Relaxed surfaces of CaY2ThC5 (P2/m)

Miller indices refer to the conventional cell with roughly a = 6.7 Å, b = 3.7 Å, c = 12.2 Å, beta = 90.0°. A slab's termination, or an adsorbate's site, needn't be the most stable one. Unless it was free, the lattice is the bulk crystal's, which may come from another functional.

A (101) slab (20 C, 4 Ca, 4 Th and 8 Y atoms), relaxed in RPBE:
36
Lattice="3.7474 0 0 0 14.1183 0 0 0 26.1343" pbc="T T F"
C 1.874 5.617 7.878
C 1.874 6.897 7.933
Ca 0 12.72 8.271
Y 1.874 3.258 8.617
C 1.874 0.827 8.913
Th 1.874 9.328 8.873
C 1.874 13.776 9.547
Y 0 6.079 9.63
C 0 10.678 9.972
C 0 3.68 10.148
Y 0 1.191 10.7
C 1.874 7.62 10.671
Th 1.874 11.997 11.306
C 1.874 6.593 11.524
Y 1.874 4.01 11.856
Ca 0 8.865 11.931
C 1.874 1.612 12.361
C 1.874 0.292 12.51
C 1.874 10.414 13.624
C 1.874 9.094 13.773
Ca 0 1.841 14.203
Y 1.874 6.696 14.279
C 1.874 4.113 14.61
Th 1.874 12.828 14.828
Y 0 9.516 15.434
C 1.874 3.086 15.463
C 0 7.026 15.986
C 0 0.028 16.162
Y 0 4.627 16.504
C 1.874 11.048 16.588
C 1.874 9.879 17.221
Th 1.874 1.379 17.261
Y 1.874 7.448 17.517
Ca 0 12.104 17.864
C 1.874 3.809 18.202
C 1.874 5.089 18.257

A (101) slab with N added as an adsorbate (40 C, 8 Ca, 1 N, 8 Th and 16 Y atoms), relaxed in RPBE with the first 48 atoms held:
73
Lattice="7.4947 0 0 0 14.1183 0 0 0 26.1343" pbc="T T F"
C 1.874 5.617 6.628
C 5.621 5.617 6.628
C 1.874 6.897 6.683
C 5.621 6.897 6.683
Ca 0 12.72 7.021
Ca 3.747 12.72 7.021
Y 1.874 3.258 7.367
Y 5.621 3.258 7.367
Th 1.874 9.328 7.623
Th 5.621 9.328 7.623
C 1.874 0.827 7.663
C 5.621 0.827 7.663
C 1.874 13.776 8.297
C 5.621 13.776 8.297
Y 0 6.079 8.38
Y 3.747 6.079 8.38
C 0 10.678 8.722
C 3.747 10.678 8.722
C 0 3.68 8.898
C 3.747 3.68 8.898
C 1.874 7.62 9.421
C 5.621 7.62 9.421
Y 0 1.191 9.45
Y 3.747 1.191 9.45
Th 1.874 11.997 10.056
Th 5.621 11.997 10.056
C 1.874 6.593 10.274
C 5.621 6.593 10.274
Y 1.874 4.01 10.606
Y 5.621 4.01 10.606
Ca 0 8.865 10.681
Ca 3.747 8.865 10.681
C 1.874 1.612 11.111
C 5.621 1.612 11.111
C 1.874 0.292 11.26
C 5.621 0.292 11.26
C 1.874 10.414 12.374
C 5.621 10.414 12.374
C 1.874 9.094 12.523
C 5.621 9.094 12.523
Ca 0 1.841 12.953
Ca 3.747 1.841 12.953
Y 1.874 6.696 13.029
Y 5.621 6.696 13.029
C 1.874 4.113 13.36
C 5.621 4.113 13.36
Th 1.874 12.828 13.578
Th 5.621 12.828 13.578
C 1.867 3.094 14.207
C 5.629 3.094 14.207
Y 0 9.467 14.192
Y 3.747 9.51 14.209
C 3.747 14.028 14.541
C 0 7.017 14.738
C 3.747 7.02 14.76
C 0 14.008 14.866
Y 0 4.629 15.278
Y 3.747 4.625 15.286
C 1.921 11.046 15.379
C 5.574 11.046 15.379
C 1.864 9.878 15.997
C 5.631 9.877 15.997
Th 1.978 1.335 16.19
Th 5.518 1.335 16.19
Y 1.875 7.446 16.28
Y 5.62 7.445 16.28
Ca 0 12.036 16.566
Ca 3.748 12.378 16.59
C 1.862 3.831 16.983
C 5.632 3.83 16.983
C 1.87 5.108 17.024
C 5.625 5.108 17.024
N 3.747 0.523 17.257

A (101) slab with N added as an adsorbate (40 C, 8 Ca, 1 N, 8 Th and 16 Y atoms), relaxed in RPBE with the first 48 atoms held:
73
Lattice="7.4947 0 0 0 14.1183 0 0 0 26.1343" pbc="T T F"
C 1.874 5.617 6.628
C 5.621 5.617 6.628
C 1.874 6.897 6.683
C 5.621 6.897 6.683
Ca 0 12.72 7.021
Ca 3.747 12.72 7.021
Y 1.874 3.258 7.367
Y 5.621 3.258 7.367
Th 1.874 9.328 7.623
Th 5.621 9.328 7.623
C 1.874 0.827 7.663
C 5.621 0.827 7.663
C 1.874 13.776 8.297
C 5.621 13.776 8.297
Y 0 6.079 8.38
Y 3.747 6.079 8.38
C 0 10.678 8.722
C 3.747 10.678 8.722
C 0 3.68 8.898
C 3.747 3.68 8.898
C 1.874 7.62 9.421
C 5.621 7.62 9.421
Y 0 1.191 9.45
Y 3.747 1.191 9.45
Th 1.874 11.997 10.056
Th 5.621 11.997 10.056
C 1.874 6.593 10.274
C 5.621 6.593 10.274
Y 1.874 4.01 10.606
Y 5.621 4.01 10.606
Ca 0 8.865 10.681
Ca 3.747 8.865 10.681
C 1.874 1.612 11.111
C 5.621 1.612 11.111
C 1.874 0.292 11.26
C 5.621 0.292 11.26
C 1.874 10.414 12.374
C 5.621 10.414 12.374
C 1.874 9.094 12.523
C 5.621 9.094 12.523
Ca 0 1.841 12.953
Ca 3.747 1.841 12.953
Y 1.874 6.696 13.029
Y 5.621 6.696 13.029
C 1.874 4.113 13.36
C 5.621 4.113 13.36
Th 1.874 12.828 13.578
Th 5.621 12.828 13.578
C 1.874 3.099 14.182
C 5.621 3.065 14.206
Y 0.005 9.493 14.191
Y 3.742 9.492 14.191
C 0.003 7.013 14.749
C 3.745 7.013 14.749
C 3.823 0.016 14.793
C 7.419 0.016 14.793
Y 3.776 4.618 15.273
Y 7.466 4.618 15.273
C 1.873 10.997 15.254
C 5.621 11.062 15.465
C 1.874 9.85 15.922
Th 5.621 1.411 15.958
C 5.621 9.886 16.04
Th 1.874 1.206 16.239
Y 1.874 7.438 16.272
Y 5.621 7.423 16.275
Ca 0.191 12.191 16.69
Ca 3.556 12.191 16.69
C 1.873 3.8 17.019
C 5.621 3.799 16.987
C 1.873 5.076 17.018
C 5.621 5.082 17.026
N 1.874 13.539 17.408

A (101) slab (40 C, 8 Ca, 8 Th and 16 Y atoms), relaxed in RPBE with the first 48 atoms held:
72
Lattice="7.4947 0 0 0 14.1183 0 0 0 26.1343" pbc="T T F"
C 1.874 5.617 6.628
C 5.621 5.617 6.628
C 1.874 6.897 6.683
C 5.621 6.897 6.683
Ca 0 12.72 7.021
Ca 3.747 12.72 7.021
Y 1.874 3.258 7.367
Y 5.621 3.258 7.367
Th 1.874 9.328 7.623
Th 5.621 9.328 7.623
C 1.874 0.827 7.663
C 5.621 0.827 7.663
C 1.874 13.776 8.297
C 5.621 13.776 8.297
Y 0 6.079 8.38
Y 3.747 6.079 8.38
C 0 10.678 8.722
C 3.747 10.678 8.722
C 0 3.68 8.898
C 3.747 3.68 8.898
C 1.874 7.62 9.421
C 5.621 7.62 9.421
Y 0 1.191 9.45
Y 3.747 1.191 9.45
Th 1.874 11.997 10.056
Th 5.621 11.997 10.056
C 1.874 6.593 10.274
C 5.621 6.593 10.274
Y 1.874 4.01 10.606
Y 5.621 4.01 10.606
Ca 0 8.865 10.681
Ca 3.747 8.865 10.681
C 1.874 1.612 11.111
C 5.621 1.612 11.111
C 1.874 0.292 11.26
C 5.621 0.292 11.26
C 1.874 10.414 12.374
C 5.621 10.414 12.374
C 1.874 9.094 12.523
C 5.621 9.094 12.523
Ca 0 1.841 12.953
Ca 3.747 1.841 12.953
Y 1.874 6.696 13.029
Y 5.621 6.696 13.029
C 1.874 4.113 13.36
C 5.621 4.113 13.36
Th 1.874 12.828 13.578
Th 5.621 12.828 13.578
C 1.874 3.083 14.211
C 5.622 3.083 14.211
Y 0 9.512 14.187
Y 3.747 9.512 14.187
C 0 7.028 14.739
C 3.747 7.029 14.738
C 0 0.026 14.905
C 3.747 0.026 14.904
Y 0 4.628 15.254
Y 3.747 4.628 15.252
C 1.874 11.048 15.336
C 5.621 11.048 15.336
Th 1.874 1.379 16.012
Th 5.621 1.378 16.012
C 1.873 9.879 15.97
C 5.621 9.879 15.97
Y 1.874 7.447 16.271
Y 5.621 7.447 16.271
Ca 0 12.104 16.614
Ca 3.748 12.104 16.614
C 1.873 3.806 16.95
C 5.621 3.806 16.949
C 1.874 5.087 17.005
C 5.621 5.086 17.005
